Relaxed point defects in NaRh2Sb (Fm-3m)

Each is one defect in a periodic cell, named by the atoms that it adds and removes. Nearby atoms may have rearranged, and its site needn't be the most stable one. Unless it was free, the lattice is the bulk crystal's, which may come from another functional.

One Sb vacancy (Na16Rh32Sb15), relaxed in r2SCAN+rVV10:
63
Lattice="-6.2964 6.2964 -6.2964 6.2964 6.2964 -6.2964 6.2964 -6.2964 -6.2964" pbc="T T T"
Rh 4.716 4.716 -17.305
Rh 7.877 1.584 -14.173
Rh 4.716 4.716 -14.177
Rh 7.877 4.712 -14.173
Rh 1.584 7.877 -14.173
Rh 4.712 7.877 -14.173
Sb 3.148 0.016 -12.577
Sb 0.016 3.148 -12.577
Sb 6.28 3.148 -12.577
Sb 3.148 6.28 -12.577
Na 3.148 3.148 -12.464
Rh 1.511 1.511 -11.082
Rh 4.785 1.511 -11.082
Rh 1.511 4.785 -11.082
Rh 4.785 4.785 -11.082
Rh 7.877 -1.58 -11.009
Rh 7.881 1.58 -11.012
Rh 11.009 1.58 -11.012
Rh -1.58 7.877 -11.009
Rh 1.58 7.881 -11.012
Rh 1.58 11.009 -11.012
Sb 0.016 0.016 -9.445
Sb 6.28 0.016 -9.445
Na 9.445 0 -9.445
Na 3.148 0.129 -9.445
Na 0.129 3.148 -9.445
Na 6.168 3.148 -9.445
Na 3.148 6.168 -9.445
Sb 0.016 6.28 -9.445
Sb 6.28 6.28 -9.445
Na 0 9.445 -9.445
Rh 4.716 -4.712 -7.877
Rh 4.716 -1.584 -7.877
Rh 7.877 -1.58 -7.881
Rh -4.712 4.716 -7.877
Rh -1.584 4.716 -7.877
Rh -1.58 7.877 -7.881
Rh 1.511 1.511 -7.807
Rh 4.785 1.511 -7.807
Rh 1.511 4.785 -7.807
Rh 4.785 4.785 -7.807
Na 3.148 3.148 -6.425
Na 3.148 -3.148 -6.296
Na 0 0 -6.296
Sb 3.148 0.016 -6.313
Na 6.296 0 -6.296
Na -3.148 3.148 -6.296
Sb 0.016 3.148 -6.313
Sb 6.28 3.148 -6.313
Na 0 6.296 -6.296
Sb 3.148 6.28 -6.313
Rh 1.584 -1.58 -4.716
Rh 4.712 -1.58 -4.716
Rh -1.58 1.584 -4.716
Rh 1.58 1.58 -4.712
Rh -1.58 4.712 -4.716
Sb 3.148 -3.148 -3.148
Na 3.148 0 -3.148
Sb -3.148 3.148 -3.148
Na 0 3.148 -3.148
Sb 3.148 3.148 -3.148
Rh 1.58 1.58 -1.584
Na 0 0 0
